Relaxed structures from a DFT study of these cases:
- MoO2Br2 adsorbed on a full inhibitor layer of bis(dimethylamino)dimethylsilane (bound by SiMe2(NMe2)2 + H* → SiC4H12N* + C2H7N; 1.8 per nm²) on amorphous Al2O3 with 7.2 OH per nm²
- the reaction O-H* + MoO2Br2 → O-MoO2Br* + HBr at a full inhibitor layer of bis(dimethylamino)dimethylsilane (bound by SiMe2(NMe2)2 + H* → SiC4H12N* + C2H7N; 1.8 per nm²) on amorphous Al2O3 with 7.2 OH per nm²
- the reaction O-[C4H12NSi]* + MoO2Br2 → O-MoOBr2(O[C4H12NSi])* at a full inhibitor layer of bis(dimethylamino)dimethylsilane (bound by SiMe2(NMe2)2 + H* → SiC4H12N* + C2H7N; 1.8 per nm²) on amorphous Al2O3 with 7.2 OH per nm²
- MoO2Br2 adsorbed on a full inhibitor layer of bis(dimethylamino)dimethylsilane (bound by SiMe2(NMe2)2 + H* → SiC4H12N* + C2H7N; 1.8 per nm²), less one molecule per cell, on amorphous Al2O3 with 7.2 OH per nm²
- the reaction O-H* + MoO2Br2 → O-MoO2Br* + HBr at a full inhibitor layer of bis(dimethylamino)dimethylsilane (bound by SiMe2(NMe2)2 + H* → SiC4H12N* + C2H7N; 1.8 per nm²), less one molecule per cell, on amorphous Al2O3 with 7.2 OH per nm²
- the reaction MoO2Br2 → MoO2Br* + Br* at a full inhibitor layer of bis(dimethylamino)dimethylsilane (bound by SiMe2(NMe2)2 + H* → SiC4H12N* + C2H7N; 1.8 per nm²), less one molecule per cell, on amorphous Al2O3 with 7.2 OH per nm²
- the reaction O-[C4H12NSi]* + MoO2Br2 → O-MoOBr2(O[C4H12NSi])* at a full inhibitor layer of bis(dimethylamino)dimethylsilane (bound by SiMe2(NMe2)2 + H* → SiC4H12N* + C2H7N; 1.8 per nm²), less one molecule per cell, on amorphous Al2O3 with 7.2 OH per nm²

They can include metastable forms and reference structures, such as a clean host or a free molecule. Learned potentials proposed many of the starting structures, and made any amorphous part.

A slab (Al36C4H25NO61Si), relaxed in r2SCAN+rVV10 with the first 52 atoms held:
128
Lattice="10.3634 0 0 -0.0736 10.699 0 0 0 27.5" pbc="T T F"
H 0.559 4.656 6
H 9.607 0.713 6.199
H 5.632 10.403 6.731
O 0.467 5.129 6.829
O 9.748 10.666 6.761
H 9.216 6.821 7.071
O 5.081 10.394 7.52
H 5.85 3.325 7.611
H 1.074 0.032 7.696
O 8.667 6.339 7.703
O 9.895 2.857 7.856
O 7.309 9.059 7.923
O 7.394 1.112 8.008
O 5.21 2.731 8.013
O 2.407 3.369 8.13
Al 9.449 4.684 8.081
Al 1.776 5.05 8.104
O 2.843 6.349 8.106
Al 8.641 10.293 8.097
O 1.708 0.529 8.281
Al 1.059 2.227 8.485
Al 5.694 1.061 8.626
O 7.882 4.029 8.639
O 9.609 8.793 8.656
Al 8.473 2.212 8.85
Al 5.698 9.097 8.78
Al 8.071 7.672 8.858
O 3.776 9.044 9.201
Al 3.864 3.176 9.336
O 0.419 4.942 9.326
O 9.387 0.712 9.424
Al 3.141 7.388 9.432
O 4.031 1.361 9.509
O 6.329 7.542 9.528
Al 2.936 10.63 9.5
O 5.972 10.427 9.972
Al 6.879 4.149 10.114
O 0.801 2.328 10.245
O 5.134 4.168 10.174
Al 10.305 8.272 10.16
O 1.593 7.613 10.329
O 9.011 7.104 10.36
O 7.605 2.534 10.503
O 2.728 4.054 10.619
Al 0.226 0.58 10.739
O 4.096 6.629 10.674
Al 0.954 4.024 10.781
O 1.936 10.629 10.955
O 7.274 5.504 11.122
Al 5.875 6.843 11.183
O 9.971 9.604 11.252
Al 4.009 4.947 11.604
Al 5.881 10.12 11.639
Al 8.891 5.925 11.706
O 10.064 4.55 11.955
Al 8.007 1.818 12.094
Al 1.994 7.282 12.081
O 9.726 1.305 12.207
O 6.37 8.452 12.193
O 4.379 10.549 12.483
O 6.866 0.56 12.583
O 2.471 5.652 12.557
O 5.238 5.972 12.618
O 0.29 7.446 12.686
Al 2.547 10.398 12.694
O 4.489 3.604 12.809
Al 10.09 9.145 12.9
O 2.753 8.532 13.069
O 7.611 3.121 13.183
O 2.288 1.443 13.296
O 8.626 5.928 13.512
O 0.89 10.225 13.544
Al 0.367 1.214 13.727
Al 3.496 2.551 13.792
Al 6.012 3.341 13.811
Al 9.691 4.341 13.831
Al 7.072 8.512 13.873
Al 5.35 0.241 14.023
O 8.822 8.614 13.961
Al 2.252 5.4 14.287
Al 5.145 6.149 14.321
O 0.207 2.88 14.369
O 5.05 1.916 14.494
O 0.551 5.507 14.546
Al 9.983 7.057 14.464
H 1.609 3.34 14.831
O 2.57 3.715 14.799
O 6.5 7.149 14.804
O 6.594 9.984 14.783
O 9.403 0.83 14.942
O 6.041 4.724 14.933
O 3.502 6.541 14.868
Al 2.85 8.349 14.937
O 3.842 10.042 14.871
Al 7.658 5.637 15.097
O 1.045 7.975 15.262
O 8.652 4.164 15.372
Al 7.998 10.665 15.679
Al 9.234 2.504 15.777
H 3.845 10.134 15.839
O 8.861 6.772 15.942
H 1.023 7.747 16.24
O 7.575 1.616 16.262
H 8.551 7.628 16.31
O 3.212 8.54 16.674
O 8.336 9.422 16.843
H 7.007 1.874 16.987
O 10.127 2.394 17.254
H 1.838 5.202 17.258
H 0.097 5.456 17.416
H 4.125 5.648 17.454
H 9.053 9.586 17.457
H 0.071 3.184 17.694
C 1.068 5.669 17.874
N 1.271 7.115 17.95
Si 2.923 7.754 18.05
C 4.129 6.35 18.29
H 5.138 6.767 18.362
H 9.613 7.473 18.401
C 0.241 7.729 18.784
H 0.347 8.815 18.782
H 1.106 5.196 18.867
H 3.936 5.784 19.205
H 2.452 9.848 19.308
C 3.047 8.948 19.476
H 4.088 9.262 19.591
H 0.293 7.391 19.829
H 2.731 8.504 20.423

A slab (Al36Br2C4H25MoNO63Si), relaxed in r2SCAN+rVV10 with the first 52 atoms held:
133
Lattice="10.3634 0 0 -0.0736 10.699 0 0 0 27.5" pbc="T T F"
H 0.559 4.656 6
H 9.607 0.713 6.199
H 5.632 10.403 6.731
O 0.467 5.129 6.829
O 9.748 10.666 6.761
H 9.216 6.821 7.071
O 5.081 10.394 7.52
H 5.85 3.325 7.611
H 1.074 0.032 7.696
O 8.667 6.339 7.703
O 9.895 2.857 7.856
O 7.309 9.059 7.923
O 7.394 1.112 8.008
O 5.21 2.731 8.013
O 2.407 3.369 8.13
Al 9.449 4.684 8.081
Al 1.776 5.05 8.104
O 2.843 6.349 8.106
Al 8.641 10.293 8.097
O 1.708 0.529 8.281
Al 1.059 2.227 8.485
Al 5.694 1.061 8.626
O 7.882 4.029 8.639
O 9.609 8.793 8.656
Al 8.473 2.212 8.85
Al 5.698 9.097 8.78
Al 8.071 7.672 8.858
O 3.776 9.044 9.201
Al 3.864 3.176 9.336
O 0.419 4.942 9.326
O 9.387 0.712 9.424
Al 3.141 7.388 9.432
O 4.031 1.361 9.509
O 6.329 7.542 9.528
Al 2.936 10.63 9.5
O 5.972 10.427 9.972
Al 6.879 4.149 10.114
O 0.801 2.328 10.245
O 5.134 4.168 10.174
Al 10.305 8.272 10.16
O 1.593 7.613 10.329
O 9.011 7.104 10.36
O 7.605 2.534 10.503
O 2.728 4.054 10.619
Al 0.226 0.58 10.739
O 4.096 6.629 10.674
Al 0.954 4.024 10.781
O 1.936 10.629 10.955
O 7.274 5.504 11.122
Al 5.875 6.843 11.183
O 9.971 9.604 11.252
Al 4.009 4.947 11.604
Al 5.898 10.112 11.634
Al 8.886 5.937 11.709
O 10.06 4.558 11.954
Al 8.008 1.807 12.09
Al 1.986 7.284 12.079
O 9.727 1.302 12.208
O 6.372 8.441 12.189
O 4.394 10.545 12.453
O 6.888 0.538 12.585
O 2.462 5.653 12.552
O 5.237 5.968 12.618
O 0.279 7.454 12.691
Al 2.566 10.396 12.725
O 4.475 3.602 12.809
Al 10.086 9.157 12.902
O 2.755 8.518 13.066
O 2.262 1.479 13.239
O 7.606 3.083 13.215
O 8.615 5.94 13.516
O 0.896 10.226 13.551
Al 0.391 1.217 13.712
Al 3.475 2.553 13.794
Al 5.994 3.347 13.801
Al 9.695 4.375 13.819
Al 7.058 8.509 13.87
Al 5.312 0.241 14.013
O 8.806 8.642 13.961
Al 2.247 5.427 14.283
Al 5.135 6.153 14.321
O 0.154 2.876 14.36
O 5.036 1.916 14.492
O 0.546 5.518 14.541
Al 9.973 7.072 14.471
O 2.569 3.741 14.798
O 6.488 7.153 14.809
O 6.537 9.973 14.787
O 3.664 10.148 14.763
O 9.399 0.805 14.946
H 1.635 3.363 14.874
O 6.031 4.724 14.923
O 3.496 6.555 14.867
Al 2.827 8.376 14.946
Al 7.637 5.656 15.128
O 1.028 7.985 15.269
O 8.644 4.183 15.364
Al 9.129 2.501 15.627
H 3.379 10.562 15.596
Al 7.975 10.625 15.666
O 8.862 6.784 15.938
H 1.014 7.754 16.249
O 2.14 1.181 16.289
O 7.588 1.61 16.256
H 8.561 7.633 16.336
O 3.207 8.569 16.659
H 6.901 1.944 16.837
O 8.331 9.401 16.833
H 2.055 5.214 17.084
O 10.131 2.507 17.158
H 0.294 5.328 17.208
H 4.284 5.721 17.395
H 9.096 9.569 17.396
Mo 1.098 1.401 17.629
C 1.235 5.577 17.708
N 1.331 7.02 17.92
H 8.656 4.308 18.046
Si 2.947 7.75 18.023
O 0.362 10.593 18.043
C 4.236 6.412 18.239
H 5.212 6.899 18.323
Br 7.323 4.71 18.363
H 9.67 7.166 18.469
H 1.286 5.026 18.659
C 0.292 7.433 18.863
H 0.318 8.509 19.021
H 4.074 5.825 19.148
Br 2.362 2.264 19.49
C 3.033 8.879 19.5
H 4.016 9.358 19.53
H 2.28 9.667 19.479
H 0.405 6.936 19.838
H 2.908 8.324 20.433

A slab (Al36BrC4H24MoNO63Si), relaxed in r2SCAN+rVV10 with the first 52 atoms held:
131
Lattice="10.3634 0 0 -0.0736 10.699 0 0 0 27.5" pbc="T T F"
H 0.559 4.656 6
H 9.607 0.713 6.199
H 5.632 10.403 6.731
O 0.467 5.129 6.829
O 9.748 10.666 6.761
H 9.216 6.821 7.071
O 5.081 10.394 7.52
H 5.85 3.325 7.611
H 1.074 0.032 7.696
O 8.667 6.339 7.703
O 9.895 2.857 7.856
O 7.309 9.059 7.923
O 7.394 1.112 8.008
O 5.21 2.731 8.013
O 2.407 3.369 8.13
Al 9.449 4.684 8.081
Al 1.776 5.05 8.104
O 2.843 6.349 8.106
Al 8.641 10.293 8.097
O 1.708 0.529 8.281
Al 1.059 2.227 8.485
Al 5.694 1.061 8.626
O 7.882 4.029 8.639
O 9.609 8.793 8.656
Al 8.473 2.212 8.85
Al 5.698 9.097 8.78
Al 8.071 7.672 8.858
O 3.776 9.044 9.201
Al 3.864 3.176 9.336
O 0.419 4.942 9.326
O 9.387 0.712 9.424
Al 3.141 7.388 9.432
O 4.031 1.361 9.509
O 6.329 7.542 9.528
Al 2.936 10.63 9.5
O 5.972 10.427 9.972
Al 6.879 4.149 10.114
O 0.801 2.328 10.245
O 5.134 4.168 10.174
Al 10.305 8.272 10.16
O 1.593 7.613 10.329
O 9.011 7.104 10.36
O 7.605 2.534 10.503
O 2.728 4.054 10.619
Al 0.226 0.58 10.739
O 4.096 6.629 10.674
Al 0.954 4.024 10.781
O 1.936 10.629 10.955
O 7.274 5.504 11.122
Al 5.875 6.843 11.183
O 9.971 9.604 11.252
Al 4.009 4.947 11.604
Al 5.899 10.115 11.634
Al 8.888 5.933 11.705
O 10.059 4.556 11.955
Al 8.008 1.81 12.09
Al 1.985 7.284 12.079
O 9.726 1.304 12.207
O 6.37 8.443 12.187
O 4.394 10.549 12.45
O 6.892 0.539 12.586
O 2.459 5.652 12.551
O 5.238 5.965 12.617
O 0.28 7.456 12.696
Al 2.566 10.398 12.731
O 4.473 3.602 12.812
Al 10.085 9.158 12.903
O 2.756 8.518 13.064
O 2.257 1.483 13.24
O 7.604 3.091 13.211
O 8.615 5.937 13.511
O 0.892 10.227 13.555
Al 0.384 1.219 13.712
Al 3.471 2.554 13.796
Al 5.992 3.348 13.8
Al 9.69 4.369 13.823
Al 7.055 8.512 13.866
Al 5.302 0.241 14.014
O 8.804 8.643 13.963
Al 2.24 5.426 14.282
Al 5.129 6.152 14.32
O 0.15 2.877 14.368
O 5.035 1.918 14.494
O 0.54 5.516 14.543
Al 9.977 7.074 14.48
O 3.639 10.163 14.748
O 2.566 3.742 14.798
O 6.486 7.152 14.799
O 6.527 9.972 14.786
O 9.391 0.808 14.941
H 1.633 3.363 14.879
O 6.03 4.725 14.93
O 3.492 6.551 14.861
Al 2.828 8.377 14.943
Al 7.64 5.659 15.098
O 1.035 7.978 15.281
O 8.629 4.181 15.376
Al 9.133 2.503 15.648
H 3.332 10.602 15.563
Al 7.972 10.622 15.659
O 8.848 6.781 15.939
O 2.212 1.19 16.308
O 7.587 1.602 16.265
H 8.548 7.636 16.327
H 1.042 7.713 16.258
O 3.247 8.561 16.645
H 6.861 1.917 16.804
O 8.331 9.396 16.824
H 2.093 5.167 17.046
O 10.164 2.453 17.15
H 0.335 5.266 17.25
H 4.313 5.665 17.338
H 9.111 9.557 17.368
Mo 1.131 1.361 17.628
C 1.297 5.53 17.699
N 1.389 6.978 17.887
Si 3.009 7.708 17.993
O 0.407 10.533 17.99
C 4.301 6.366 18.175
H 5.286 6.841 18.224
H 9.735 7.115 18.457
H 1.392 4.992 18.653
C 0.358 7.398 18.837
H 0.377 8.476 18.976
H 4.164 5.788 19.092
Br 2.331 2.197 19.545
C 3.102 8.813 19.49
H 4.091 9.276 19.536
H 2.362 9.613 19.469
H 0.487 6.918 19.818
H 2.956 8.249 20.414

A slab (Al36C4H25NO61Si), relaxed in r2SCAN+rVV10 with the first 52 atoms held:
128
Lattice="10.3634 0 0 -0.0736 10.699 0 0 0 27.5" pbc="T T F"
H 0.559 4.656 6
H 9.607 0.713 6.199
H 5.632 10.403 6.731
O 0.467 5.129 6.829
O 9.748 10.666 6.761
H 9.216 6.821 7.071
O 5.081 10.394 7.52
H 5.85 3.325 7.611
H 1.074 0.032 7.696
O 8.667 6.339 7.703
O 9.895 2.857 7.856
O 7.309 9.059 7.923
O 7.394 1.112 8.008
O 5.21 2.731 8.013
O 2.407 3.369 8.13
Al 9.449 4.684 8.081
Al 1.776 5.05 8.104
O 2.843 6.349 8.106
Al 8.641 10.293 8.097
O 1.708 0.529 8.281
Al 1.059 2.227 8.485
Al 5.694 1.061 8.626
O 7.882 4.029 8.639
O 9.609 8.793 8.656
Al 8.473 2.212 8.85
Al 5.698 9.097 8.78
Al 8.071 7.672 8.858
O 3.776 9.044 9.201
Al 3.864 3.176 9.336
O 0.419 4.942 9.326
O 9.387 0.712 9.424
Al 3.141 7.388 9.432
O 4.031 1.361 9.509
O 6.329 7.542 9.528
Al 2.936 10.63 9.5
O 5.972 10.427 9.972
Al 6.879 4.149 10.114
O 0.801 2.328 10.245
O 5.134 4.168 10.174
Al 10.305 8.272 10.16
O 1.593 7.613 10.329
O 9.011 7.104 10.36
O 7.605 2.534 10.503
O 2.728 4.054 10.619
Al 0.226 0.58 10.739
O 4.096 6.629 10.674
Al 0.954 4.024 10.781
O 1.936 10.629 10.955
O 7.274 5.504 11.122
Al 5.875 6.843 11.183
O 9.971 9.604 11.252
Al 4.009 4.947 11.604
Al 5.874 10.125 11.642
Al 8.893 5.925 11.703
O 10.07 4.553 11.958
Al 8.006 1.817 12.094
Al 1.997 7.272 12.084
O 9.727 1.314 12.203
O 6.363 8.456 12.189
O 4.378 10.544 12.513
O 6.869 0.556 12.585
O 2.48 5.648 12.584
O 5.247 5.961 12.606
O 0.286 7.438 12.673
Al 2.541 10.4 12.684
O 4.498 3.595 12.806
Al 10.103 9.142 12.9
O 2.747 8.539 13.065
O 7.608 3.115 13.184
O 2.299 1.443 13.301
O 8.633 5.93 13.512
O 0.888 10.244 13.524
Al 0.372 1.228 13.72
Al 3.503 2.554 13.794
Al 6.014 3.336 13.813
Al 9.712 4.354 13.836
Al 7.077 8.52 13.861
Al 5.354 0.232 14.047
O 8.823 8.621 13.952
Al 2.267 5.412 14.336
Al 5.162 6.153 14.302
O 0.219 2.89 14.367
Al 9.96 7.055 14.449
O 5.049 1.909 14.506
O 0.56 5.53 14.559
H 1.622 3.344 14.838
O 2.582 3.717 14.802
O 3.532 6.574 14.838
O 6.513 7.152 14.781
O 6.613 9.986 14.792
O 9.419 0.84 14.946
O 6.044 4.725 14.928
Al 2.861 8.336 14.934
O 3.883 9.979 14.935
Al 7.659 5.638 15.1
O 1.003 8.061 15.168
O 8.658 4.169 15.366
Al 8.019 10.671 15.683
Al 9.242 2.514 15.776
O 8.858 6.778 15.936
H 3.886 10.081 15.9
H 0.892 8.24 16.11
O 7.583 1.618 16.262
H 8.554 7.618 16.338
O 3.026 8.448 16.713
O 8.376 9.437 16.855
H 7.013 1.876 16.986
H 5.324 6.031 17.109
O 10.139 2.416 17.25
H 0.29 5.489 17.402
H 2.177 3.869 17.523
H 8.95 9.669 17.587
H 3.824 4.474 17.661
N 2.331 5.959 17.691
H 5.798 7.641 17.667
H 10.334 3.202 17.759
C 5.133 6.796 17.865
H 0.597 7.139 17.917
Si 3.35 7.368 17.883
C 2.803 4.622 18.014
C 0.928 6.105 18.046
H 5.413 6.368 18.832
H 2.778 4.413 19.097
H 0.733 5.835 19.097
C 3.015 8.215 19.515
H 2.001 8.619 19.563
H 3.701 9.053 19.662
H 3.142 7.531 20.358

A slab (Al36Br2C4H25MoNO63Si), relaxed in r2SCAN+rVV10 with the first 52 atoms held:
133
Lattice="10.3634 0 0 -0.0736 10.699 0 0 0 27.5" pbc="T T F"
H 0.559 4.656 6
H 9.607 0.713 6.199
H 5.632 10.403 6.731
O 0.467 5.129 6.829
O 9.748 10.666 6.761
H 9.216 6.821 7.071
O 5.081 10.394 7.52
H 5.85 3.325 7.611
H 1.074 0.032 7.696
O 8.667 6.339 7.703
O 9.895 2.857 7.856
O 7.309 9.059 7.923
O 7.394 1.112 8.008
O 5.21 2.731 8.013
O 2.407 3.369 8.13
Al 9.449 4.684 8.081
Al 1.776 5.05 8.104
O 2.843 6.349 8.106
Al 8.641 10.293 8.097
O 1.708 0.529 8.281
Al 1.059 2.227 8.485
Al 5.694 1.061 8.626
O 7.882 4.029 8.639
O 9.609 8.793 8.656
Al 8.473 2.212 8.85
Al 5.698 9.097 8.78
Al 8.071 7.672 8.858
O 3.776 9.044 9.201
Al 3.864 3.176 9.336
O 0.419 4.942 9.326
O 9.387 0.712 9.424
Al 3.141 7.388 9.432
O 4.031 1.361 9.509
O 6.329 7.542 9.528
Al 2.936 10.63 9.5
O 5.972 10.427 9.972
Al 6.879 4.149 10.114
O 0.801 2.328 10.245
O 5.134 4.168 10.174
Al 10.305 8.272 10.16
O 1.593 7.613 10.329
O 9.011 7.104 10.36
O 7.605 2.534 10.503
O 2.728 4.054 10.619
Al 0.226 0.58 10.739
O 4.096 6.629 10.674
Al 0.954 4.024 10.781
O 1.936 10.629 10.955
O 7.274 5.504 11.122
Al 5.875 6.843 11.183
O 9.971 9.604 11.252
Al 4.009 4.947 11.604
Al 5.897 10.128 11.641
Al 8.904 5.927 11.713
O 10.046 4.504 11.964
Al 8.003 1.825 12.091
Al 1.976 7.225 12.067
O 9.729 1.316 12.205
O 6.365 8.47 12.212
O 4.37 10.552 12.457
O 6.889 0.557 12.588
O 2.46 5.611 12.612
O 5.249 5.966 12.596
O 0.247 7.386 12.619
Al 2.551 10.379 12.677
O 4.524 3.605 12.774
Al 10.124 9.125 12.917
O 2.687 8.543 12.996
O 2.276 1.545 13.156
O 7.645 3.135 13.2
O 8.601 5.901 13.518
Al 0.523 1.331 13.576
O 0.854 10.311 13.568
Al 3.506 2.586 13.735
Al 6.023 3.329 13.82
Al 9.589 4.269 13.855
Al 7.09 8.579 13.896
O 8.832 8.588 13.938
Al 5.251 0.212 14.033
Al 5.156 6.175 14.285
O 4.995 1.899 14.439
Al 2.232 5.431 14.4
Al 9.949 6.99 14.41
O 10.21 2.664 14.458
O 0.509 5.415 14.532
O 3.53 6.608 14.765
O 6.507 7.178 14.785
O 3.699 10.044 14.807
O 6.485 9.992 14.831
O 2.747 3.766 14.857
O 6.021 4.737 14.917
Al 2.829 8.331 14.882
Al 7.621 5.686 15.117
O 1.001 7.984 15.052
O 8.602 4.241 15.446
H 2.237 3.369 15.586
O 9.082 0.607 15.765
Al 8.937 2.531 15.811
H 3.635 10.276 15.757
O 8.869 6.788 15.934
H 0.791 8.388 15.935
O 7.166 1.995 15.961
Al 7.299 0.171 16.222
H 8.601 7.606 16.371
H 6.475 2.454 16.451
O 3.047 8.409 16.622
Br 1.935 1.158 16.725
H 5.392 6.063 17.075
O 0.349 9.243 17.211
H 0.364 5.138 17.309
Mo 10.095 0.092 17.427
O 9.573 2.315 17.449
H 3.928 4.368 17.449
N 2.37 5.808 17.392
O 8.097 9.798 17.396
H 0.55 6.859 17.612
Br 5.376 0.274 17.71
H 2.303 3.728 17.714
H 5.721 7.687 17.705
C 0.974 5.882 17.835
C 5.11 6.79 17.839
Si 3.303 7.291 17.755
C 2.964 4.577 17.917
H 9.899 2.946 18.091
H 7.681 9.642 18.252
H 5.355 6.35 18.809
H 0.877 5.717 18.92
H 3.109 4.598 19.009
O 9.905 0.238 19.095
C 2.795 7.973 19.409
H 1.771 8.349 19.386
H 3.445 8.814 19.665
H 2.873 7.234 20.21

A slab (Al36C4H25NO61Si), relaxed in r2SCAN+rVV10 with the first 52 atoms held:
128
Lattice="10.3634 0 0 -0.0736 10.699 0 0 0 27.5" pbc="T T F"
H 0.559 4.656 6
H 9.607 0.713 6.199
H 5.632 10.403 6.731
O 0.467 5.129 6.829
O 9.748 10.666 6.761
H 9.216 6.821 7.071
O 5.081 10.394 7.52
H 5.85 3.325 7.611
H 1.074 0.032 7.696
O 8.667 6.339 7.703
O 9.895 2.857 7.856
O 7.309 9.059 7.923
O 7.394 1.112 8.008
O 5.21 2.731 8.013
O 2.407 3.369 8.13
Al 9.449 4.684 8.081
Al 1.776 5.05 8.104
O 2.843 6.349 8.106
Al 8.641 10.293 8.097
O 1.708 0.529 8.281
Al 1.059 2.227 8.485
Al 5.694 1.061 8.626
O 7.882 4.029 8.639
O 9.609 8.793 8.656
Al 8.473 2.212 8.85
Al 5.698 9.097 8.78
Al 8.071 7.672 8.858
O 3.776 9.044 9.201
Al 3.864 3.176 9.336
O 0.419 4.942 9.326
O 9.387 0.712 9.424
Al 3.141 7.388 9.432
O 4.031 1.361 9.509
O 6.329 7.542 9.528
Al 2.936 10.63 9.5
O 5.972 10.427 9.972
Al 6.879 4.149 10.114
O 0.801 2.328 10.245
O 5.134 4.168 10.174
Al 10.305 8.272 10.16
O 1.593 7.613 10.329
O 9.011 7.104 10.36
O 7.605 2.534 10.503
O 2.728 4.054 10.619
Al 0.226 0.58 10.739
O 4.096 6.629 10.674
Al 0.954 4.024 10.781
O 1.936 10.629 10.955
O 7.274 5.504 11.122
Al 5.875 6.843 11.183
O 9.971 9.604 11.252
Al 4.009 4.947 11.604
Al 5.892 10.129 11.645
Al 8.892 5.927 11.701
O 10.066 4.551 11.957
Al 8.013 1.814 12.087
Al 1.988 7.278 12.081
O 9.736 1.318 12.203
O 6.357 8.445 12.19
O 4.384 10.536 12.499
O 6.914 0.537 12.567
O 2.469 5.648 12.563
O 5.236 5.967 12.617
O 0.274 7.439 12.673
Al 2.545 10.384 12.705
O 4.494 3.595 12.807
Al 10.082 9.144 12.9
O 2.745 8.521 13.076
O 7.607 3.108 13.187
O 2.285 1.441 13.297
O 8.622 5.928 13.509
O 0.882 10.228 13.533
Al 0.371 1.216 13.715
Al 3.49 2.554 13.784
Al 6.01 3.322 13.815
Al 9.697 4.344 13.828
Al 7.055 8.515 13.863
O 8.803 8.618 13.954
Al 5.263 0.198 14.079
Al 2.253 5.409 14.296
Al 5.141 6.145 14.319
O 0.208 2.879 14.369
Al 9.945 7.045 14.441
O 5.028 1.898 14.502
O 0.551 5.518 14.552
H 1.612 3.345 14.832
O 2.571 3.721 14.796
O 6.496 7.147 14.799
O 6.56 9.984 14.779
O 9.416 0.818 14.947
O 6.036 4.716 14.93
O 3.502 6.558 14.865
O 3.743 10.041 14.911
Al 2.841 8.344 14.962
Al 7.65 5.629 15.096
O 0.982 8.031 15.185
O 8.654 4.165 15.36
Al 7.979 10.675 15.66
Al 9.241 2.509 15.758
H 3.598 10.432 15.847
O 8.853 6.77 15.942
H 0.905 8.041 16.148
O 7.602 1.641 16.262
H 8.522 7.615 16.311
O 2.962 8.368 16.746
O 8.249 9.438 16.848
H 5.448 1.043 17.099
H 7.159 1.878 17.077
H 3.464 2.274 17.108
H 0.504 10.235 17.244
O 10.121 2.451 17.255
H 1.903 1.504 17.43
N 3.583 0.208 17.458
H 8.915 9.604 17.518
H 5.425 10.013 17.476
H 0.038 3.284 17.635
C 5.016 0.262 17.728
C 2.958 1.507 17.704
Si 2.72 9.401 17.951
C 0.904 9.784 18.157
H 0.364 8.853 18.366
H 5.239 0.497 18.778
H 3.036 1.809 18.759
H 0.704 10.48 18.975
H 4.504 8.495 19.41
C 3.452 8.758 19.536
H 2.926 7.857 19.859
H 3.38 9.492 20.343

A slab (Al36Br2C4H25MoNO63Si), relaxed in r2SCAN+rVV10 with the first 52 atoms held:
133
Lattice="10.3634 0 0 -0.0736 10.699 0 0 0 27.5" pbc="T T F"
H 0.559 4.656 6
H 9.607 0.713 6.199
H 5.632 10.403 6.731
O 0.467 5.129 6.829
O 9.748 10.666 6.761
H 9.216 6.821 7.071
O 5.081 10.394 7.52
H 5.85 3.325 7.611
H 1.074 0.032 7.696
O 8.667 6.339 7.703
O 9.895 2.857 7.856
O 7.309 9.059 7.923
O 7.394 1.112 8.008
O 5.21 2.731 8.013
O 2.407 3.369 8.13
Al 9.449 4.684 8.081
Al 1.776 5.05 8.104
O 2.843 6.349 8.106
Al 8.641 10.293 8.097
O 1.708 0.529 8.281
Al 1.059 2.227 8.485
Al 5.694 1.061 8.626
O 7.882 4.029 8.639
O 9.609 8.793 8.656
Al 8.473 2.212 8.85
Al 5.698 9.097 8.78
Al 8.071 7.672 8.858
O 3.776 9.044 9.201
Al 3.864 3.176 9.336
O 0.419 4.942 9.326
O 9.387 0.712 9.424
Al 3.141 7.388 9.432
O 4.031 1.361 9.509
O 6.329 7.542 9.528
Al 2.936 10.63 9.5
O 5.972 10.427 9.972
Al 6.879 4.149 10.114
O 0.801 2.328 10.245
O 5.134 4.168 10.174
Al 10.305 8.272 10.16
O 1.593 7.613 10.329
O 9.011 7.104 10.36
O 7.605 2.534 10.503
O 2.728 4.054 10.619
Al 0.226 0.58 10.739
O 4.096 6.629 10.674
Al 0.954 4.024 10.781
O 1.936 10.629 10.955
O 7.274 5.504 11.122
Al 5.875 6.843 11.183
O 9.971 9.604 11.252
Al 4.009 4.947 11.604
Al 8.886 5.921 11.699
Al 5.911 10.137 11.668
O 10.057 4.546 11.947
Al 8.05 1.803 12.073
Al 1.987 7.27 12.085
O 9.779 1.328 12.203
O 6.347 8.434 12.192
O 7.048 0.467 12.514
O 2.474 5.649 12.575
O 5.239 5.951 12.606
O 4.402 10.512 12.597
O 0.279 7.458 12.682
Al 2.528 10.378 12.685
O 4.528 3.566 12.782
Al 10.062 9.154 12.898
O 2.747 8.529 13.082
O 7.632 3.083 13.189
O 2.303 1.408 13.306
O 8.613 5.926 13.503
O 0.882 10.21 13.547
Al 0.379 1.208 13.727
Al 3.506 2.542 13.748
Al 6.031 3.293 13.812
Al 9.689 4.331 13.817
Al 7.051 8.516 13.86
O 8.801 8.621 13.962
Al 5.168 0.134 14.223
Al 2.248 5.402 14.327
Al 5.163 6.128 14.305
O 0.223 2.876 14.37
Al 9.94 7.042 14.43
O 5.026 1.87 14.504
O 0.537 5.516 14.505
O 2.575 3.703 14.732
H 1.608 3.328 14.778
O 3.526 6.568 14.825
O 6.5 7.142 14.793
O 6.545 9.983 14.795
O 9.417 0.825 14.942
O 6.048 4.698 14.915
Al 2.829 8.302 14.931
Al 7.656 5.625 15.107
O 3.705 9.964 15.11
O 1.016 7.994 15.243
O 8.66 4.158 15.357
Al 7.989 10.674 15.662
Al 9.252 2.509 15.768
O 8.865 6.766 15.932
H 3.556 10.312 16.061
H 0.964 7.742 16.178
O 7.608 1.638 16.273
H 8.543 7.605 16.324
H 3.639 2.207 16.504
O 3.035 8.148 16.795
O 8.296 9.436 16.835
H 5.497 0.891 16.939
H 2.025 1.775 17.122
H 7.182 1.874 17.097
C 3.094 1.787 17.348
O 10.135 2.441 17.261
H 0.852 9.683 17.39
Br 1.904 5.51 17.51
H 8.969 9.603 17.499
N 3.591 0.423 17.623
H 0.042 3.264 17.671
C 5.042 0.451 17.828
H 5.366 10.143 17.962
O 5.081 6.865 18.052
H 3.254 2.466 18.197
Mo 3.502 7.341 18.324
H 0.412 0.358 18.372
C 0.877 10.104 18.398
H 5.337 1.065 18.693
Si 2.626 10.383 18.952
H 0.367 9.423 19.087
O 3.433 8.963 19.253
H 2.297 1.653 20.39
C 2.792 0.687 20.504
Br 3.083 6.221 20.53
H 3.824 0.866 20.811
H 2.297 0.154 21.318
